Relaxed surfaces of CsMo30P24Sb12 (Pmm2)

Miller indices refer to the conventional cell with roughly a = 9.7 Å, b = 23.6 Å, c = 5.6 Å. A slab's termination, or an adsorbate's site, needn't be the most stable one. Unless it was free, the lattice is the bulk crystal's, which may come from another functional.

A (011) slab (3 Cs, 90 Mo, 72 P and 36 Sb atoms), relaxed in r2SCAN+rVV10 with the first 58 atoms held:
201
Lattice="9.7069 0 0 0 24.1892 0 0 0 34.3452" pbc="T T F"
Mo 1.625 14.792 15.04
Mo 4.853 14.786 15.038
Mo 8.082 14.792 15.04
Mo 0 3.547 15.247
Mo 3.243 3.55 15.247
Mo 6.464 3.55 15.247
P 0 19.61 15.23
P 3.235 19.613 15.23
P 6.472 19.613 15.23
Mo 1.619 17.858 15.773
Mo 4.853 17.86 15.773
Mo 8.088 17.858 15.773
P 0 22.703 15.967
P 3.235 22.701 15.966
P 6.472 22.701 15.966
Sb 4.853 12.315 16.374
Sb 1.632 12.355 16.379
Sb 8.075 12.355 16.379
Cs 0 8.849 16.491
Mo 1.617 20.94 16.507
Mo 4.853 20.94 16.507
Mo 8.09 20.94 16.507
P 0 1.616 16.709
P 3.239 1.617 16.705
P 6.467 1.617 16.705
P 1.62 15.857 17.219
P 4.853 15.859 17.214
P 8.086 15.857 17.219
Mo 1.619 24.022 17.242
Mo 4.853 24.021 17.241
Mo 8.088 24.022 17.242
Sb 3.239 5.156 17.546
Sb 6.467 5.156 17.546
Sb 0 5.116 17.552
Mo 0 14.143 17.772
Mo 3.243 14.14 17.77
Mo 6.464 14.14 17.77
Mo 1.625 2.9 17.97
Mo 4.853 2.906 17.971
Mo 8.082 2.9 17.97
P 1.617 18.961 17.957
P 4.853 18.964 17.957
P 8.089 18.961 17.957
Mo 0 17.208 18.5
Mo 3.237 17.209 18.5
Mo 6.47 17.209 18.5
P 1.617 22.053 18.693
P 4.853 22.051 18.693
P 8.089 22.053 18.693
Sb 0 11.703 19.121
Sb 3.239 11.67 19.098
Sb 6.467 11.67 19.098
Mo 0 20.29 19.234
Mo 3.235 20.29 19.234
Mo 6.472 20.29 19.234
P 1.62 0.967 19.435
P 4.853 0.968 19.429
P 8.086 0.967 19.435
Sb 0 14.54 8.17
Sb 3.239 14.533 8.175
Sb 6.468 14.533 8.175
P 0 17.915 9.012
P 3.237 17.918 9.009
P 6.47 17.918 9.009
Mo 1.62 16.243 9.652
Mo 4.853 16.243 9.651
Mo 8.087 16.243 9.652
P 0 20.936 9.76
P 3.237 20.946 9.762
P 6.47 20.946 9.762
Mo 1.619 19.205 10.402
Mo 4.853 19.207 10.401
Mo 8.088 19.205 10.402
P 0 23.995 10.481
P 3.234 24.02 10.505
P 6.473 24.02 10.505
Sb 0 5.303 10.66
Sb 1.624 13.648 10.705
Sb 4.853 13.629 10.696
Sb 8.083 13.648 10.705
Mo 1.618 22.241 11.13
Mo 4.853 22.245 11.124
Mo 8.089 22.241 11.13
Cs 0 9.933 11.243
P 0 2.867 11.254
P 3.238 2.872 11.272
P 6.468 2.872 11.272
P 1.62 17.199 11.816
P 4.853 17.203 11.812
P 8.086 17.199 11.816
Mo 1.627 1.087 11.866
Mo 4.853 1.091 11.89
Mo 8.08 1.087 11.866
Sb 3.134 6.291 12.086
Sb 6.573 6.291 12.086
Mo 0 15.477 12.18
Mo 3.24 15.474 12.179
Mo 6.467 15.474 12.179
P 1.617 20.277 12.533
P 4.853 20.288 12.531
P 8.09 20.277 12.533
Mo 1.64 4.061 12.585
Mo 4.853 4.119 12.597
Mo 8.067 4.061 12.585
Mo 0 18.521 13.059
Mo 3.238 18.524 13.058
Mo 6.469 18.524 13.058
P 1.617 23.336 13.265
P 4.853 23.329 13.266
P 8.09 23.336 13.265
Sb 3.237 13.033 13.579
Sb 6.47 13.033 13.579
Sb 0 13.062 13.6
Mo 0 21.592 13.792
Mo 3.234 21.593 13.795
Mo 6.473 21.593 13.795
P 1.621 2.217 14.058
P 4.853 2.231 14.051
P 8.086 2.217 14.058
Mo 0 0.466 14.531
Mo 3.24 0.468 14.534
Mo 6.467 0.468 14.534
P 0 16.488 14.463
P 3.24 16.487 14.459
P 6.467 16.487 14.459
Sb 1.617 5.822 14.702
Sb 8.089 5.822 14.702
Sb 4.853 5.909 14.725
Mo 0 23.383 19.916
Mo 3.236 23.381 19.916
Mo 6.47 23.381 19.916
P 0 15.217 19.964
P 3.233 15.223 19.957
P 6.474 15.223 19.957
Sb 1.631 4.446 20.527
Sb 8.076 4.446 20.527
Mo 4.853 13.484 20.519
Mo 0 2.249 20.592
Mo 3.241 2.25 20.59
Mo 6.466 2.25 20.59
Sb 4.853 4.469 20.57
Mo 1.628 13.467 20.553
Mo 8.079 13.467 20.553
P 0 18.338 20.698
P 3.234 18.34 20.698
P 6.473 18.34 20.698
Mo 1.617 16.59 21.27
Mo 4.853 16.596 21.266
Mo 8.089 16.59 21.27
P 0 21.454 21.407
P 3.235 21.454 21.407
P 6.472 21.454 21.407
Sb 4.853 10.818 22.028
Mo 1.619 19.709 21.987
Mo 4.853 19.71 21.986
Mo 8.088 19.709 21.987
P 0 0.406 22.064
P 3.237 0.408 22.063
P 6.47 0.408 22.063
Sb 1.617 10.812 22.145
Sb 8.09 10.812 22.145
Mo 1.618 22.838 22.647
Mo 4.853 22.838 22.646
Mo 8.089 22.838 22.647
Cs 0 7.262 22.679
Mo 3.232 12.923 22.738
Mo 6.475 12.923 22.738
Mo 0 12.936 22.76
P 1.621 14.586 22.835
P 4.853 14.588 22.793
P 8.085 14.586 22.835
Mo 1.619 1.79 23.161
Mo 4.853 1.796 23.158
Mo 8.088 1.79 23.161
P 1.622 17.749 23.484
P 8.085 17.749 23.484
P 4.853 17.751 23.484
Mo 0 16.037 23.707
Mo 3.24 16.035 23.707
Mo 6.466 16.035 23.707
P 1.618 20.918 24.209
P 4.853 20.92 24.208
P 8.089 20.918 24.209
Sb 0 3.714 24.392
Sb 3.236 3.73 24.374
Sb 6.471 3.73 24.374
Mo 0 19.199 24.428
Mo 3.237 19.202 24.431
Mo 6.47 19.202 24.431
P 4.853 -0.002 24.767
P 1.618 24.185 24.77
P 8.089 24.185 24.77
Mo 0 22.412 25.069
Mo 3.235 22.415 25.068
Mo 6.472 22.415 25.068
Mo 0 1.409 25.782
Mo 3.237 1.412 25.774
Mo 6.47 1.412 25.774
Sb 1.619 2.191 27.861
Sb 4.853 2.209 27.852
Sb 8.088 2.191 27.861

A (122) slab (4 Cs, 120 Mo, 96 P and 48 Sb atoms), relaxed in r2SCAN+rVV10 with the first 102 atoms held:
268
Lattice="20.2071 0 0 1.5556 24.1391 0 0 0 26.8969" pbc="T T F"
P 12.957 6.863 11.518
Mo 13.993 22.854 11.538
P 7.515 0.356 11.622
Mo 14.776 8.464 11.604
Sb 9.843 10.609 11.576
Mo 9.329 2.003 11.706
P 4.406 3.653 11.789
Sb 3.633 17.576 11.837
Mo 5.45 19.68 11.8
Mo 6.221 5.291 11.874
P 20.725 21.284 11.898
P 1.296 6.963 11.955
Mo 3.112 8.564 12.048
Sb 18.396 10.713 12.015
Mo 2.334 22.954 11.976
P 16.064 0.456 12.06
Mo 17.878 2.104 12.144
P 12.956 3.753 12.226
Mo 13.993 19.783 12.243
Mo 14.77 5.392 12.311
Sb 12.165 17.672 12.264
P 9.07 21.383 12.331
P 9.843 7.063 12.39
Sb 6.741 10.808 12.449
Mo 10.883 23.055 12.413
P 4.406 0.555 12.498
Mo 11.653 8.665 12.483
Mo 6.219 2.204 12.581
P 1.298 3.853 12.664
Mo 3.111 5.493 12.75
Sb 20.724 17.737 12.707
Mo 2.327 19.881 12.679
P 18.395 7.162 12.824
P 17.623 21.484 12.771
Mo 19.433 23.155 12.85
P 12.956 0.654 12.936
Mo 20.203 8.768 12.924
Sb 15.3 10.873 12.892
Mo 14.768 2.304 13.019
P 9.847 3.951 13.101
Sb 9.071 17.833 13.148
Mo 10.877 19.981 13.12
Mo 11.659 5.593 13.187
P 5.965 21.584 13.211
P 6.742 7.263 13.263
Sb 3.633 10.976 13.348
Mo 7.777 23.255 13.287
P 1.298 0.755 13.373
Mo 8.551 8.871 13.355
Cs 13.988 14.47 13.441
Mo 3.111 2.404 13.456
P 18.396 4.051 13.539
Mo 20.208 5.692 13.625
Sb 17.623 17.936 13.58
Mo 19.433 20.075 13.553
P 15.291 7.364 13.703
P 14.512 21.685 13.651
Mo 16.326 23.354 13.726
P 9.847 0.856 13.81
Mo 17.109 8.967 13.795
Sb 12.165 11.075 13.774
Mo 11.661 2.504 13.894
P 6.738 4.152 13.977
Sb 5.975 18.071 14.007
Mo 7.783 20.18 13.991
Mo 8.552 5.791 14.062
P 3.631 7.464 14.143
P 2.852 21.785 14.088
P 18.396 0.957 14.248
Mo 5.45 9.065 14.23
Sb 20.724 11.21 14.201
Mo 4.667 23.455 14.164
Mo 20.211 2.604 14.331
P 15.287 4.254 14.414
Mo 16.331 20.281 14.425
Mo 17.103 5.892 14.499
Sb 14.515 18.177 14.462
P 11.399 21.885 14.523
P 12.177 7.564 14.58
Sb 9.071 11.314 14.64
Mo 13.215 23.555 14.601
P 6.738 1.057 14.685
Mo 13.993 9.165 14.674
Mo 8.552 2.705 14.769
P 3.63 4.354 14.852
Mo 5.445 5.993 14.937
Sb 2.839 18.273 14.889
Mo 4.668 20.384 14.869
P 0.518 7.664 15.016
P 19.951 21.984 14.957
Mo 1.557 23.656 15.038
P 15.287 1.156 15.123
Mo 2.327 9.266 15.109
Sb 17.623 11.409 15.074
Mo 17.101 2.805 15.207
P 12.179 4.454 15.289
Sb 11.398 18.338 15.332
Mo 13.209 20.482 15.304
Mo 13.993 6.094 15.375
P 9.07 7.763 15.449
P 8.298 22.085 15.396
Mo 10.108 23.756 15.475
Sb 16.141 18.187 7.29
Sb 4.522 18.215 7.76
P 16.764 2.95 8.218
Sb 18.843 8.833 8.15
P 12.821 20.662 8.424
P 14.049 6.365 8.473
Mo 16.584 20.5 8.517
P 9.84 23.906 8.532
Mo 18.532 4.364 8.595
Sb 10.858 9.756 8.602
Mo 14.65 22.102 8.708
P 5.24 3.084 8.781
P 2.165 6.239 8.767
P 21.443 20.774 8.815
Mo 9.945 1.327 8.909
Mo 6.945 4.591 9.028
Mo 4.954 20.544 8.964
P 18.408 23.87 8.962
P 13.701 3.104 9.118
Mo 3.06 22.192 9.14
Mo 15.39 8.345 9.221
Cs 10.716 13.595 9.226
Sb 12.869 17.062 9.185
P 9.805 20.704 9.249
Mo 18.445 1.47 9.284
P 10.615 6.34 9.251
Sb 17.102 10.642 9.307
Mo 14.499 19.181 9.346
Mo 15.594 4.696 9.364
Sb 7.65 10.021 9.396
Sb 18.105 17.842 9.43
P 6.736 24.027 9.385
P 2.015 3.17 9.49
Mo 12.528 7.859 9.468
Mo 11.544 22.404 9.517
Mo 7.04 1.52 9.649
Mo 3.393 8.15 9.6
P 13.662 0.042 9.74
P 19.077 6.378 9.664
Sb 1.182 17.107 9.71
Mo 3.881 4.823 9.79
Mo 0.738 7.851 9.834
Mo 2.866 19.25 9.791
P 18.455 20.848 9.83
P 10.567 3.351 9.935
Sb 13.607 10.38 9.87
Sb 6.494 17.882 9.894
Mo 20.18 22.537 9.914
Mo 15.572 1.647 9.986
Sb 4.625 10.485 9.957
P 7.46 6.624 10.109
Mo 11.582 19.35 10.145
P 2.035 0.11 10.189
Mo 12.478 4.91 10.169
Sb 9.688 17.209 10.186
P 6.836 20.952 10.243
Mo 8.597 22.619 10.278
Mo 3.901 1.728 10.413
Mo 9.363 8.137 10.359
P 19.227 3.334 10.517
Sb 1.423 10.32 10.54
Mo 20.236 19.452 10.505
Mo 0.778 4.965 10.603
P 16.121 6.647 10.693
Mo 17.871 8.207 10.72
P 15.271 21.038 10.682
Mo 17.073 22.702 10.714
P 10.653 0.186 10.757
Mo 12.401 1.839 10.869
P 7.555 3.478 10.929
Mo 9.312 5.137 11.039
Mo 8.6 19.557 10.964
P 4.477 6.751 11.11
P 3.644 21.111 11.124
P 19.201 0.294 11.194
Mo 6.221 8.39 11.203
Sb 15.373 17.362 11.223
Mo 5.445 22.782 11.151
Mo 0.803 1.905 11.297
P 16.062 3.553 11.394
Mo 17.891 5.152 11.442
Mo 17.032 19.63 11.357
P 12.182 21.219 11.518
Cs 1.761 14.002 11.881
P 3.662 1.239 15.527
Mo 10.909 9.405 15.617
Sb 5.85 11.562 15.623
Mo 5.464 2.916 15.661
P 0.55 4.542 15.742
Mo 1.516 20.593 15.721
Mo 2.335 6.181 15.781
P 17.645 7.795 15.869
Mo 19.379 9.479 15.89
P 16.84 22.211 15.85
Mo 18.67 23.858 15.911
P 12.187 1.349 16.004
Sb 19.901 18.464 16.002
Mo 14.01 2.992 16.075
P 9.109 4.676 16.175
Mo 10.917 6.294 16.247
Mo 10.086 20.673 16.18
P 5.238 22.334 16.242
P 5.981 7.923 16.296
Sb 14.58 11.713 16.27
Mo 7.027 23.974 16.346
P 0.576 1.455 16.411
Mo 7.706 9.613 16.42
Sb 8.146 18.6 16.422
Mo 2.382 3.09 16.496
Mo 16.216 9.559 16.543
Mo 18.606 20.842 16.533
P 17.659 4.751 16.648
Mo 19.43 6.38 16.562
Mo 15.528 24.053 16.675
Mo 10.868 3.189 16.83
P 14.518 8.02 16.824
Sb 16.941 18.567 16.83
P 13.749 22.446 16.803
P 9.081 1.565 16.903
Cs 5.794 15.253 16.933
Mo 7.75 6.48 16.97
Mo 4.527 9.606 17.047
Mo 15.281 20.71 16.993
Mo 6.94 20.973 17.039
P 5.984 4.866 17.09
Sb 11.58 12.083 17.064
Mo 3.878 24.125 17.097
Mo 19.368 3.221 17.153
P 2.07 22.425 17.228
Mo 16.238 6.504 17.317
P 2.756 8.067 17.304
Mo 12.962 9.68 17.272
Mo 3.813 20.723 17.263
Mo 10.784 0.025 17.449
P 17.57 1.6 17.39
Mo 1.689 10.105 17.361
P 14.433 4.898 17.531
Mo 7.699 3.351 17.589
Sb 19.877 11.896 17.554
Mo 4.541 6.609 17.698
Mo 12.233 20.916 17.739
P 10.519 22.576 17.662
Mo 19.365 0.129 17.797
P 5.879 1.755 17.801
Sb 2.257 18.584 17.755
P 11.248 8.132 17.948
Sb 3.556 11.986 17.871
P 19.518 22.394 17.934
Mo 16.211 3.411 17.976
P 2.692 5.015 17.977
P 20.076 8.382 17.979
Mo 10.041 10.071 17.965
P 14.851 1.516 18.104
Mo 13.061 6.711 18.132
Sb 8.071 11.932 18.182
Sb 10.748 18.696 18.241
Mo 7.652 0.276 18.273
P 11.814 4.73 18.261
Sb 13.863 18.807 18.332
Sb 5.614 18.98 18.327
Mo 4.511 3.558 18.419
P 7.797 22.559 18.428
P 3.23 1.577 18.521
P 8.337 8.329 18.475
Sb 18.083 9.895 18.466
Sb 6.346 9.822 19.046

A (032) slab (4 Cs, 120 Mo, 96 P and 48 Sb atoms), relaxed in r2SCAN+rVV10 with the first 128 atoms held:
268
Lattice="9.7069 0 0 0 49.9764 0 0 0 30.1444" pbc="T T F"
P 1.62 1.04 12.636
P 4.853 1.042 12.631
P 8.086 1.04 12.636
P 0 26.028 12.637
P 3.239 26.029 12.634
P 6.467 26.029 12.634
Mo 1.619 24.198 12.973
Mo 4.853 24.196 12.971
Mo 8.088 24.198 12.973
Mo 0 49.186 12.973
Mo 3.237 49.185 12.972
Mo 6.47 49.185 12.972
P 1.617 19.089 13.131
P 4.853 19.091 13.132
P 8.089 19.089 13.131
P 0 44.076 13.131
P 3.235 44.079 13.131
P 6.472 44.079 13.131
Cs 0 33.242 13.21
Sb 0 11.747 13.496
Sb 3.239 11.716 13.47
Sb 6.467 11.716 13.47
Mo 0 17.287 13.48
Mo 3.237 17.288 13.479
Mo 6.47 17.288 13.479
Sb 1.632 36.739 13.482
Sb 4.853 36.7 13.472
Sb 8.075 36.739 13.482
Mo 1.619 42.275 13.48
Mo 4.853 42.277 13.479
Mo 8.088 42.275 13.48
Sb 1.632 4.434 13.844
Sb 8.075 4.434 13.844
Sb 4.853 4.47 13.861
Sb 0 29.415 13.857
Sb 3.239 29.456 13.856
Sb 6.467 29.456 13.856
Mo 0 2.176 14.035
Mo 3.243 2.178 14.035
Mo 6.464 2.178 14.035
Mo 1.625 27.167 14.031
Mo 4.853 27.173 14.033
Mo 8.082 27.167 14.031
P 1.617 22.081 14.201
P 4.853 22.079 14.2
P 8.089 22.081 14.201
P 0 47.07 14.201
P 3.235 47.068 14.2
P 6.472 47.068 14.2
Mo 0 20.271 14.546
Mo 3.235 20.271 14.546
Mo 6.472 20.271 14.546
Mo 1.617 45.259 14.546
Mo 4.853 45.259 14.546
Mo 8.09 45.259 14.546
P 0 15.14 14.7
P 3.239 15.142 14.697
P 6.467 15.142 14.697
P 1.62 40.129 14.699
P 4.853 40.131 14.694
P 8.086 40.129 14.699
Mo 1.625 13.376 15.056
Mo 4.853 13.37 15.054
Mo 8.082 13.376 15.056
Mo 0 38.364 15.061
Mo 3.243 38.362 15.059
Mo 6.464 38.362 15.059
P 0 0.096 15.277
P 3.239 0.097 15.274
P 6.467 0.097 15.274
P 1.62 25.085 15.276
P 4.853 25.087 15.271
P 8.086 25.085 15.276
Mo 0 23.254 15.613
Mo 3.237 23.253 15.611
Mo 6.47 23.253 15.611
Mo 1.619 48.242 15.612
Mo 4.853 48.241 15.611
Mo 8.088 48.242 15.612
P 0 18.145 15.771
P 3.235 18.147 15.771
P 6.472 18.147 15.771
P 1.617 43.133 15.771
P 4.853 43.136 15.771
P 8.089 43.133 15.771
Cs 0 7.31 15.85
Sb 1.632 10.807 16.121
Sb 4.853 10.768 16.111
Sb 8.075 10.807 16.121
Mo 1.619 16.343 16.119
Mo 4.853 16.345 16.119
Mo 8.088 16.343 16.119
Sb 0 35.792 16.136
Sb 3.239 35.761 16.109
Sb 6.467 35.761 16.109
Mo 0 41.331 16.12
Mo 3.237 41.333 16.119
Mo 6.47 41.333 16.119
Sb 0 3.484 16.497
Sb 3.239 3.524 16.496
Sb 6.467 3.524 16.496
Sb 1.632 28.479 16.483
Sb 4.853 28.515 16.501
Sb 8.075 28.479 16.483
Mo 1.625 1.235 16.671
Mo 4.853 1.241 16.673
Mo 8.082 1.235 16.671
Mo 0 26.22 16.675
Mo 3.243 26.223 16.675
Mo 6.464 26.223 16.675
P 0 21.139 16.841
P 3.235 21.137 16.84
P 6.472 21.137 16.84
P 1.617 46.126 16.84
P 4.853 46.124 16.839
P 8.089 46.126 16.84
Mo 1.617 19.327 17.186
Mo 4.853 19.327 17.186
Mo 8.09 19.327 17.186
Mo 0 44.315 17.186
Mo 3.235 44.315 17.186
Mo 6.472 44.315 17.186
P 1.62 14.197 17.339
P 4.853 14.199 17.333
P 8.086 14.197 17.339
P 0 39.185 17.34
P 3.239 39.186 17.337
P 6.467 39.186 17.337
Sb 0 13.818 8.214
Sb 3.239 13.814 8.217
Sb 6.468 13.814 8.217
Sb 1.618 38.788 8.233
Sb 4.853 38.791 8.23
Sb 8.088 38.788 8.233
P 0 17.093 9.41
P 3.236 17.094 9.411
P 6.471 17.094 9.411
P 1.617 42.073 9.416
P 4.853 42.075 9.414
P 8.09 42.073 9.416
Mo 1.617 15.361 9.867
Mo 4.853 15.359 9.869
Mo 8.089 15.361 9.867
Mo 0 40.341 9.878
Mo 3.236 40.344 9.875
Mo 6.471 40.344 9.875
P 0 20.058 10.465
P 3.235 20.058 10.465
P 6.472 20.058 10.465
P 1.617 45.043 10.465
P 4.853 45.043 10.465
P 8.09 45.043 10.465
Cs 0 9.228 10.594
Sb 4.853 12.661 10.641
Sb 3.237 37.641 10.643
Sb 6.47 37.641 10.643
Sb 1.632 12.692 10.653
Sb 8.075 12.692 10.653
Sb 0 37.641 10.653
Mo 1.618 18.242 10.917
Mo 4.853 18.243 10.918
Mo 8.089 18.242 10.917
Mo 0 43.227 10.919
Mo 3.236 43.228 10.918
Mo 6.471 43.228 10.918
P 0 23.047 11.489
P 3.235 23.043 11.487
P 6.472 23.043 11.487
P 1.618 48.033 11.489
P 4.853 48.031 11.488
P 8.089 48.033 11.489
Mo 1.617 21.207 11.961
Mo 4.853 21.207 11.96
Mo 8.09 21.207 11.961
Mo 0 46.194 11.96
Mo 3.235 46.195 11.959
Mo 6.472 46.195 11.959
P 1.62 16.094 12.117
P 4.853 16.096 12.116
P 8.087 16.094 12.117
P 0 41.078 12.122
P 3.238 41.079 12.12
P 6.469 41.079 12.12
Mo 0 14.341 12.312
Mo 3.24 14.339 12.312
Mo 6.467 14.339 12.312
Mo 1.62 39.327 12.31
Mo 4.853 39.325 12.311
Mo 8.086 39.327 12.31
Mo 0 12.595 17.323
Mo 3.245 12.593 17.312
Mo 6.462 12.593 17.312
Mo 1.626 37.582 17.31
Mo 4.853 37.574 17.297
Mo 8.081 37.582 17.31
P 0 24.149 17.925
P 3.235 24.15 17.924
P 6.471 24.15 17.924
Cs 0 31.692 17.872
P 1.619 49.137 17.92
P 4.853 49.139 17.918
P 8.088 49.137 17.92
Mo 1.618 22.316 18.273
Mo 4.853 22.316 18.273
Mo 8.088 22.316 18.273
Mo 0 47.304 18.273
Mo 3.237 47.304 18.272
Mo 6.47 47.304 18.272
Mo 0 15.481 18.456
Mo 3.237 15.483 18.458
Mo 6.47 15.483 18.458
P 1.618 17.193 18.455
P 4.853 17.194 18.456
P 8.089 17.193 18.455
Mo 1.619 40.47 18.456
Mo 4.853 40.471 18.46
Mo 8.088 40.47 18.456
P 0 42.181 18.456
P 3.236 42.182 18.455
P 6.471 42.182 18.455
Sb 1.618 2.575 19.23
Sb 4.853 2.579 19.233
Sb 8.088 2.575 19.23
Sb 0 27.561 19.216
Sb 3.237 27.562 19.233
Sb 6.47 27.562 19.233
Mo 0 0.32 19.344
Mo 3.237 0.322 19.342
Mo 6.47 0.322 19.342
Mo 1.615 25.315 19.351
Mo 4.853 25.312 19.352
Mo 8.092 25.315 19.351
P 1.617 20.188 19.515
P 4.853 20.188 19.514
P 8.09 20.188 19.515
P 0 45.178 19.515
P 3.236 45.178 19.515
P 6.471 45.178 19.515
Mo 0 18.477 19.579
Mo 3.235 18.478 19.579
Mo 6.471 18.478 19.579
Mo 1.618 43.467 19.579
Mo 4.853 43.467 19.579
Mo 8.089 43.467 19.579
Mo 0 21.498 20.646
Mo 3.236 21.496 20.646
Mo 6.471 21.496 20.646
Mo 1.618 46.487 20.644
Mo 4.853 46.488 20.644
Mo 8.089 46.487 20.644
P 1.619 23.18 20.677
P 4.853 23.179 20.679
P 8.088 23.18 20.677
P 0 48.171 20.68
P 3.236 48.174 20.676
P 6.471 48.174 20.676
Mo 0 24.61 21.512
Mo 3.237 24.616 21.508
Mo 6.47 24.616 21.508
Mo 1.617 49.616 21.499
Mo 4.853 49.616 21.499
Mo 8.09 49.616 21.499
Sb 0 1.772 22.112
Sb 3.235 1.773 22.107
Sb 6.471 1.773 22.107
Sb 1.616 26.748 22.112
Sb 4.853 26.749 22.118
Sb 8.091 26.748 22.112
